Relaxed structures: Pnma Fe3C(010) on P-3m1 BaMg2P2(0001)

3 cells of Fe3C(010) on 4 of BaMg2P2(0001), with [001] along [11-20]; the film is strained by −2.8% and −4.2% in the plane and +3.8% along its normal. The learned potential PET-MAD placed the film on the substrate, for up to three pairs of terminations. DFT then relaxed up to 6 Å on each side of the interface, with the rest of the substrate held and the rest of the film rigid, and the same atoms of each slab alone.

The strained slab of Pnma Fe3C(010) alone (24 C and 72 Fe atoms), relaxed in r2SCAN+rVV10:
96
Lattice="4.35 0 0 0 15.0689 0 0 0 25.92" pbc="T T F"
Fe 3.685 1.051 6.729
Fe 0.3 3.566 6.729
Fe 3.685 6.074 6.729
Fe 0.3 8.589 6.729
Fe 3.685 11.097 6.729
Fe 0.3 13.612 6.729
Fe 1.565 0.359 7.81
Fe 2.422 2.871 7.81
Fe 1.565 5.382 7.81
Fe 2.422 7.894 7.81
Fe 1.565 10.405 7.81
Fe 2.422 12.917 7.81
C 0.636 2.07 7.957
C 3.349 4.581 7.959
C 0.636 7.093 7.957
C 3.349 9.604 7.959
C 0.636 12.116 7.957
C 3.349 14.627 7.959
Fe 3.776 1.076 9.193
Fe 0.211 3.587 9.193
Fe 3.776 6.099 9.193
Fe 0.211 8.61 9.193
Fe 3.776 11.122 9.193
Fe 0.211 13.633 9.193
Fe 1.623 1.811 10.005
Fe 2.363 4.322 10.005
Fe 1.623 6.834 10.005
Fe 2.363 9.345 10.005
Fe 1.623 11.857 10.005
Fe 2.363 14.368 10.005
C 2.773 0.792 11.284
Fe 3.769 2.508 11.283
C 1.213 3.303 11.284
Fe 0.218 5.02 11.283
C 2.773 5.815 11.284
Fe 3.769 7.531 11.283
C 1.213 8.326 11.284
Fe 0.218 10.043 11.283
C 2.773 10.838 11.284
Fe 3.769 12.554 11.283
C 1.213 13.35 11.284
Fe 0.218 15.066 11.283
Fe 1.613 1.813 12.545
Fe 2.374 4.324 12.545
Fe 1.613 6.836 12.545
Fe 2.374 9.347 12.545
Fe 1.613 11.859 12.545
Fe 2.374 14.37 12.545
Fe 3.788 1.061 13.375
Fe 0.199 3.573 13.375
Fe 3.788 6.084 13.375
Fe 0.199 8.596 13.375
Fe 3.788 11.107 13.375
Fe 0.199 13.619 13.375
Fe 1.615 0.374 14.652
C 0.634 2.064 14.652
Fe 2.371 2.885 14.652
C 3.352 4.575 14.652
Fe 1.615 5.397 14.652
C 0.634 7.087 14.652
Fe 2.371 7.908 14.652
C 3.352 9.598 14.652
Fe 1.615 10.42 14.652
C 0.634 12.11 14.652
Fe 2.371 12.931 14.652
C 3.352 14.621 14.652
Fe 3.788 1.061 15.93
Fe 0.199 3.573 15.93
Fe 3.788 6.084 15.93
Fe 0.199 8.596 15.93
Fe 3.788 11.107 15.93
Fe 0.199 13.619 15.93
Fe 1.613 1.813 16.76
Fe 2.374 4.324 16.76
Fe 1.613 6.836 16.76
Fe 2.374 9.347 16.76
Fe 1.613 11.859 16.76
Fe 2.374 14.37 16.76
C 2.809 0.81 18.037
Fe 3.79 2.501 18.037
C 1.177 3.322 18.037
Fe 0.196 5.012 18.037
C 2.809 5.833 18.037
Fe 3.79 7.524 18.037
C 1.177 8.345 18.037
Fe 0.196 10.035 18.037
C 2.809 10.856 18.037
Fe 3.79 12.546 18.037
C 1.177 13.368 18.037
Fe 0.196 15.058 18.037
Fe 1.613 1.813 19.314
Fe 2.374 4.324 19.314
Fe 1.613 6.836 19.314
Fe 2.374 9.347 19.314
Fe 1.613 11.859 19.314
Fe 2.374 14.37 19.314

The interface (12 Ba, 24 C, 72 Fe, 24 Mg and 24 P atoms), relaxed in r2SCAN+rVV10:
156
Lattice="4.35 0 0 0 15.0689 0 0 0 48" pbc="T T F"
Mg 2.169 1.257 6.685
Mg 4.344 5.025 6.685
Mg 2.169 8.792 6.685
Mg 4.344 12.559 6.685
P 4.346 2.511 7.236
P 2.171 6.279 7.236
P 4.346 10.046 7.236
P 2.171 13.813 7.236
Ba 0.001 0.003 9.417
Ba 2.176 3.77 9.417
Ba 0.001 7.538 9.417
Ba 2.176 11.305 9.417
P 2.175 1.256 11.503
P 0 5.023 11.503
P 2.175 8.79 11.503
P 0 12.557 11.503
Mg 0 2.511 12.261
Mg 2.175 6.279 12.261
Mg 0 10.046 12.261
Mg 2.175 13.813 12.261
Mg 2.175 1.256 14.119
Mg 0 5.023 14.119
Mg 2.175 8.79 14.119
Mg 0 12.557 14.119
P 0 2.511 14.878
P 2.175 6.279 14.878
P 0 10.046 14.878
P 2.175 13.813 14.878
Ba 0 0 16.979
Ba 2.175 3.767 16.979
Ba 0 7.535 16.979
Ba 2.175 11.302 16.979
P 2.175 1.256 19.081
P 0 5.023 19.081
P 2.175 8.79 19.081
P 0 12.557 19.081
Mg 0 2.511 19.84
Mg 2.175 6.279 19.84
Mg 0 10.046 19.84
Mg 2.175 13.813 19.84
Mg 2.175 1.256 21.697
Mg 0 5.023 21.697
Mg 2.175 8.79 21.697
Mg 0 12.557 21.697
P 0 2.511 22.456
P 2.175 6.279 22.456
P 0 10.046 22.456
P 2.175 13.813 22.456
Ba 0.006 7.534 24.414
Ba 2.142 11.337 24.518
Ba 0.016 15.055 24.527
Ba 2.163 3.799 24.781
P 2.404 8.812 26.499
P 2.361 1.172 26.596
P 3.95 12.578 26.765
P 4.023 4.891 27.23
Mg 0.426 10.196 27.456
Mg 1.71 13.827 27.459
Mg 0.305 2.211 27.585
Mg 0.916 7.044 27.621
Fe 2.882 8.738 28.771
Fe 2.58 0.923 28.945
Fe 3.065 6.241 28.99
Fe 3.776 13.441 29.039
Fe 2.749 11.188 29.121
Fe 3.192 3.74 29.202
Fe 0.73 5.279 29.841
Fe 0.464 0.413 29.953
Fe 1.058 7.87 30.041
Fe 1.177 2.783 30.102
Fe 0.56 10.313 30.052
Fe 1.448 12.96 30.068
Fe 3.411 2.183 31.171
Fe 3.386 7.21 31.187
Fe 2.686 9.691 31.194
C 0.132 13.925 31.174
Fe 2.691 14.714 31.169
C 0.079 3.878 31.297
Fe 2.685 4.729 31.255
C 1.633 6.402 31.266
C 1.712 11.416 31.285
Fe 3.53 12.203 31.291
C 1.694 1.337 31.358
C 0.053 8.889 31.464
Fe 0.503 0.326 32.507
Fe 0.499 5.383 32.476
Fe 0.542 10.411 32.548
Fe 1.255 12.914 32.538
Fe 1.239 2.869 32.556
Fe 1.247 7.862 32.555
Fe 2.704 1.113 33.361
Fe 3.409 3.622 33.385
Fe 2.696 6.125 33.393
Fe 3.402 8.641 33.373
Fe 2.711 11.156 33.371
Fe 3.403 13.673 33.388
C 3.863 0.103 34.63
Fe 0.493 1.793 34.63
C 2.231 2.614 34.63
Fe 1.25 4.304 34.63
C 3.863 5.126 34.63
Fe 0.493 6.816 34.63
C 2.231 7.637 34.63
Fe 1.25 9.327 34.63
C 3.863 10.149 34.63
Fe 0.493 11.839 34.63
C 2.231 12.66 34.63
Fe 1.25 14.35 34.63
Fe 2.666 1.105 35.907
Fe 3.427 3.617 35.907
Fe 2.666 6.128 35.907
Fe 3.427 8.64 35.907
Fe 2.666 11.151 35.907
Fe 3.427 13.663 35.907
Fe 0.491 0.354 36.737
Fe 1.252 2.865 36.737
Fe 0.491 5.377 36.737
Fe 1.252 7.888 36.737
Fe 0.491 10.4 36.737
Fe 1.252 12.911 36.737
C 1.688 1.356 38.014
Fe 3.425 2.178 38.014
C 0.056 3.868 38.014
Fe 2.668 4.689 38.014
C 1.688 6.38 38.014
Fe 3.425 7.201 38.014
C 0.056 8.891 38.014
Fe 2.668 9.712 38.014
C 1.688 11.402 38.014
Fe 3.425 12.224 38.014
C 0.056 13.914 38.014
Fe 2.668 14.735 38.014
Fe 0.491 0.354 39.292
Fe 1.252 2.865 39.292
Fe 0.491 5.377 39.292
Fe 1.252 7.888 39.292
Fe 0.491 10.4 39.292
Fe 1.252 12.911 39.292
Fe 2.666 1.105 40.122
Fe 3.427 3.617 40.122
Fe 2.666 6.128 40.122
Fe 3.427 8.64 40.122
Fe 2.666 11.151 40.122
Fe 3.427 13.663 40.122
C 3.863 0.103 41.399
Fe 0.493 1.793 41.399
C 2.231 2.614 41.399
Fe 1.25 4.304 41.399
C 3.863 5.126 41.399
Fe 0.493 6.816 41.399
C 2.231 7.637 41.399
Fe 1.25 9.327 41.399
C 3.863 10.149 41.399
Fe 0.493 11.839 41.399
C 2.231 12.66 41.399
Fe 1.25 14.35 41.399

The strained slab of Pnma Fe3C(010) alone (24 C and 72 Fe atoms), relaxed in r2SCAN+rVV10:
96
Lattice="4.35 0 0 0 15.0689 0 0 0 25.6" pbc="T T F"
Fe 2.482 0.812 6.635
Fe 3.531 3.325 6.635
Fe 2.482 5.835 6.635
Fe 3.531 8.348 6.635
Fe 2.482 10.858 6.635
Fe 3.531 13.37 6.635
Fe 0.344 0.327 7.545
Fe 1.319 2.838 7.544
Fe 0.344 5.35 7.545
Fe 1.319 7.861 7.544
Fe 0.344 10.373 7.545
Fe 1.319 12.884 7.544
C 1.626 1.303 8.832
Fe 3.422 2.085 8.762
C 0.037 3.815 8.831
Fe 2.591 4.596 8.762
C 1.626 6.326 8.832
Fe 3.422 7.108 8.762
C 0.037 8.837 8.831
Fe 2.591 9.619 8.762
C 1.626 11.349 8.832
Fe 3.422 12.131 8.762
C 0.037 13.86 8.831
Fe 2.591 14.642 8.762
Fe 0.472 0.267 10.051
Fe 1.19 2.778 10.051
Fe 0.472 5.29 10.051
Fe 1.19 7.801 10.051
Fe 0.472 10.313 10.051
Fe 1.19 12.824 10.051
Fe 2.663 1.064 10.91
Fe 3.35 3.576 10.91
Fe 2.663 6.087 10.91
Fe 3.35 8.599 10.91
Fe 2.663 11.11 10.91
Fe 3.35 13.622 10.91
C 3.822 0.05 12.161
Fe 0.453 1.74 12.161
C 2.19 2.561 12.161
Fe 1.21 4.251 12.161
C 3.822 5.073 12.161
Fe 0.453 6.763 12.161
C 2.19 7.584 12.161
Fe 1.21 9.274 12.161
C 3.822 10.096 12.161
Fe 0.453 11.786 12.161
C 2.19 12.607 12.161
Fe 1.21 14.297 12.161
Fe 2.626 1.052 13.439
Fe 3.387 3.564 13.439
Fe 2.626 6.075 13.439
Fe 3.387 8.587 13.439
Fe 2.626 11.098 13.439
Fe 3.387 13.61 13.439
Fe 0.451 0.301 14.269
Fe 1.212 2.812 14.269
Fe 0.451 5.324 14.269
Fe 1.212 7.835 14.269
Fe 0.451 10.347 14.269
Fe 1.212 12.858 14.269
C 1.647 1.304 15.546
Fe 3.385 2.125 15.546
C 0.015 3.815 15.546
Fe 2.628 4.636 15.546
C 1.647 6.327 15.546
Fe 3.385 7.148 15.546
C 0.015 8.838 15.546
Fe 2.628 9.659 15.546
C 1.647 11.349 15.546
Fe 3.385 12.171 15.546
C 0.015 13.861 15.546
Fe 2.628 14.682 15.546
Fe 0.451 0.301 16.823
Fe 1.212 2.812 16.823
Fe 0.451 5.324 16.823
Fe 1.212 7.835 16.823
Fe 0.451 10.347 16.823
Fe 1.212 12.858 16.823
Fe 2.626 1.052 17.653
Fe 3.387 3.564 17.653
Fe 2.626 6.075 17.653
Fe 3.387 8.587 17.653
Fe 2.626 11.098 17.653
Fe 3.387 13.61 17.653
C 3.822 0.05 18.93
Fe 0.453 1.74 18.93
C 2.19 2.561 18.93
Fe 1.21 4.251 18.93
C 3.822 5.073 18.93
Fe 0.453 6.763 18.93
C 2.19 7.584 18.93
Fe 1.21 9.274 18.93
C 3.822 10.096 18.93
Fe 0.453 11.786 18.93
C 2.19 12.607 18.93
Fe 1.21 14.297 18.93

The interface (12 Ba, 24 C, 72 Fe, 24 Mg and 24 P atoms), relaxed in r2SCAN+rVV10:
156
Lattice="4.35 0 0 0 15.0689 0 0 0 48" pbc="T T F"
Mg 2.169 1.257 6.564
Mg 4.344 5.025 6.564
Mg 2.169 8.792 6.564
Mg 4.344 12.559 6.564
P 4.346 2.511 7.116
P 2.171 6.279 7.116
P 4.346 10.046 7.116
P 2.171 13.813 7.116
Ba 0.001 0.003 9.297
Ba 2.176 3.77 9.297
Ba 0.001 7.538 9.297
Ba 2.176 11.305 9.297
P 2.175 1.256 11.383
P 0 5.023 11.383
P 2.175 8.79 11.383
P 0 12.557 11.383
Mg 0 2.511 12.141
Mg 2.175 6.279 12.141
Mg 0 10.046 12.141
Mg 2.175 13.813 12.141
Mg 2.175 1.256 13.999
Mg 0 5.023 13.999
Mg 2.175 8.79 13.999
Mg 0 12.557 13.999
P 0 2.511 14.758
P 2.175 6.279 14.758
P 0 10.046 14.758
P 2.175 13.813 14.758
Ba 0 0 16.859
Ba 2.175 3.767 16.859
Ba 0 7.535 16.859
Ba 2.175 11.302 16.859
P 2.175 1.256 18.961
P 0 5.023 18.961
P 2.175 8.79 18.961
P 0 12.557 18.961
Mg 0 2.511 19.72
Mg 2.175 6.279 19.72
Mg 0 10.046 19.72
Mg 2.175 13.813 19.72
Mg 2.175 1.256 21.577
Mg 0 5.023 21.577
Mg 2.175 8.79 21.577
Mg 0 12.557 21.577
P 0 2.511 22.336
P 2.175 6.279 22.336
P 0 10.046 22.336
P 2.175 13.813 22.336
Ba 2.103 3.799 24.412
Ba 4.305 7.594 24.425
Ba 2.2 11.273 24.385
Ba 4.307 15.055 24.477
P 4.341 5.119 26.378
P 0.137 12.442 26.444
P 1.878 8.898 26.617
P 1.295 1.311 27.032
Mg 2.312 6.431 27.17
Mg 3.988 10.07 27.331
Mg 2.439 13.429 27.388
Mg 3.323 2.939 27.501
Fe 0.566 12.369 28.938
Fe 1.586 9.739 29.051
Fe 1.448 15.011 29.139
Fe 0.789 2.316 29.155
Fe 1.468 4.795 29.182
Fe 0.563 7.302 29.226
C 2.3 6.498 29.442
C 2.221 11.512 29.376
C 4.19 3.939 29.489
C 4.169 9.033 29.465
C 4.213 14.045 29.468
C 2.372 1.48 29.649
Fe 3.639 10.626 30.237
Fe 2.791 13.107 30.199
Fe 3.677 0.491 30.423
Fe 2.886 3.052 30.414
Fe 3.609 5.517 30.366
Fe 2.831 8.055 30.367
Fe 0.723 3.79 31.339
Fe 1.407 6.3 31.313
Fe 0.692 8.836 31.293
Fe 1.415 11.322 31.255
Fe 0.687 13.767 31.294
Fe 1.438 1.266 31.37
Fe 2.838 4.48 32.531
Fe 3.625 6.998 32.502
Fe 2.835 9.52 32.481
Fe 3.612 12.004 32.461
Fe 2.814 14.489 32.493
C 0.261 0.206 32.554
Fe 3.639 1.967 32.551
C 1.842 2.741 32.613
C 0.274 5.261 32.58
C 1.834 7.786 32.559
C 0.28 10.288 32.564
C 1.815 12.768 32.594
Fe 1.421 1.232 33.835
Fe 0.679 3.77 33.831
Fe 1.423 6.288 33.816
Fe 0.676 8.796 33.807
Fe 1.427 11.293 33.81
Fe 0.655 13.8 33.816
Fe 3.599 0.502 34.652
Fe 2.838 3.014 34.652
Fe 3.599 5.525 34.652
Fe 2.838 8.037 34.652
Fe 3.599 10.548 34.652
Fe 2.838 13.06 34.652
C 2.403 1.505 35.929
Fe 0.665 2.326 35.929
C 4.035 4.017 35.929
Fe 1.422 4.838 35.929
C 2.403 6.528 35.929
Fe 0.665 7.349 35.929
C 4.035 9.04 35.929
Fe 1.422 9.861 35.929
C 2.403 11.551 35.929
Fe 0.665 12.372 35.929
C 4.035 14.063 35.929
Fe 1.422 14.884 35.929
Fe 3.599 0.502 37.206
Fe 2.838 3.014 37.206
Fe 3.599 5.525 37.206
Fe 2.838 8.037 37.206
Fe 3.599 10.548 37.206
Fe 2.838 13.06 37.206
Fe 1.424 1.254 38.036
Fe 0.663 3.766 38.036
Fe 1.424 6.277 38.036
Fe 0.663 8.789 38.036
Fe 1.424 11.3 38.036
Fe 0.663 13.812 38.036
C 0.228 0.251 39.313
Fe 3.597 1.942 39.313
C 1.86 2.763 39.313
Fe 2.84 4.453 39.313
C 0.228 5.274 39.313
Fe 3.597 6.965 39.313
C 1.86 7.786 39.313
Fe 2.84 9.476 39.313
C 0.228 10.297 39.313
Fe 3.597 11.988 39.313
C 1.86 12.809 39.313
Fe 2.84 14.499 39.313
Fe 1.424 1.254 40.591
Fe 0.663 3.766 40.591
Fe 1.424 6.277 40.591
Fe 0.663 8.789 40.591
Fe 1.424 11.3 40.591
Fe 0.663 13.812 40.591
Fe 3.599 0.502 41.421
Fe 2.838 3.014 41.421
Fe 3.599 5.525 41.421
Fe 2.838 8.037 41.421
Fe 3.599 10.548 41.421
Fe 2.838 13.06 41.421

The strained slab of Pnma Fe3C(010) alone (24 C and 72 Fe atoms), relaxed in r2SCAN+rVV10:
96
Lattice="4.35 0 0 0 15.0689 0 0 0 25.6" pbc="T T F"
Fe 0.58 2.284 6.711
Fe 1.504 4.795 6.712
Fe 0.58 7.307 6.711
Fe 1.504 9.819 6.712
Fe 0.58 12.33 6.711
Fe 1.504 14.841 6.712
C 2.283 1.499 6.919
C 4.151 4.01 6.919
C 2.283 6.522 6.919
C 4.151 9.033 6.919
C 2.283 11.545 6.919
C 4.151 14.056 6.919
Fe 3.612 0.531 7.811
Fe 2.822 3.043 7.811
Fe 3.612 5.554 7.811
Fe 2.822 8.066 7.811
Fe 3.612 10.577 7.811
Fe 2.822 13.089 7.811
Fe 1.403 1.273 8.817
Fe 0.68 3.784 8.817
Fe 1.403 6.296 8.817
Fe 0.68 8.807 8.817
Fe 1.403 11.319 8.817
Fe 0.68 13.83 8.817
Fe 3.61 1.957 9.994
Fe 2.824 4.468 9.994
Fe 3.61 6.98 9.994
Fe 2.824 9.491 9.994
Fe 3.61 12.003 9.994
Fe 2.824 14.514 9.994
C 0.264 0.235 10.098
C 1.819 2.747 10.099
C 0.264 5.258 10.098
C 1.819 7.77 10.099
C 0.264 10.281 10.098
C 1.819 12.793 10.099
Fe 1.422 1.253 11.332
Fe 0.661 3.765 11.332
Fe 1.422 6.276 11.332
Fe 0.661 8.788 11.332
Fe 1.422 11.299 11.332
Fe 0.661 13.811 11.332
Fe 3.597 0.504 12.161
Fe 2.836 3.016 12.161
Fe 3.597 5.527 12.161
Fe 2.836 8.039 12.161
Fe 3.597 10.55 12.161
Fe 2.836 13.062 12.161
C 2.401 1.507 13.439
Fe 0.663 2.328 13.439
C 4.033 4.018 13.439
Fe 1.42 4.84 13.439
C 2.401 6.53 13.439
Fe 0.663 7.351 13.439
C 4.033 9.041 13.439
Fe 1.42 9.863 13.439
C 2.401 11.553 13.439
Fe 0.663 12.374 13.439
C 4.033 14.064 13.439
Fe 1.42 14.886 13.439
Fe 3.597 0.504 14.716
Fe 2.836 3.016 14.716
Fe 3.597 5.527 14.716
Fe 2.836 8.039 14.716
Fe 3.597 10.55 14.716
Fe 2.836 13.062 14.716
Fe 1.422 1.256 15.546
Fe 0.661 3.767 15.546
Fe 1.422 6.279 15.546
Fe 0.661 8.79 15.546
Fe 1.422 11.302 15.546
Fe 0.661 13.813 15.546
C 0.226 0.253 16.823
Fe 3.595 1.943 16.823
C 1.858 2.764 16.823
Fe 2.838 4.455 16.823
C 0.226 5.276 16.823
Fe 3.595 6.966 16.823
C 1.858 7.788 16.823
Fe 2.838 9.478 16.823
C 0.226 10.299 16.823
Fe 3.595 11.989 16.823
C 1.858 12.81 16.823
Fe 2.838 14.501 16.823
Fe 1.422 1.256 18.1
Fe 0.661 3.767 18.1
Fe 1.422 6.279 18.1
Fe 0.661 8.79 18.1
Fe 1.422 11.302 18.1
Fe 0.661 13.813 18.1
Fe 3.597 0.504 18.93
Fe 2.836 3.016 18.93
Fe 3.597 5.527 18.93
Fe 2.836 8.039 18.93
Fe 3.597 10.55 18.93
Fe 2.836 13.062 18.93
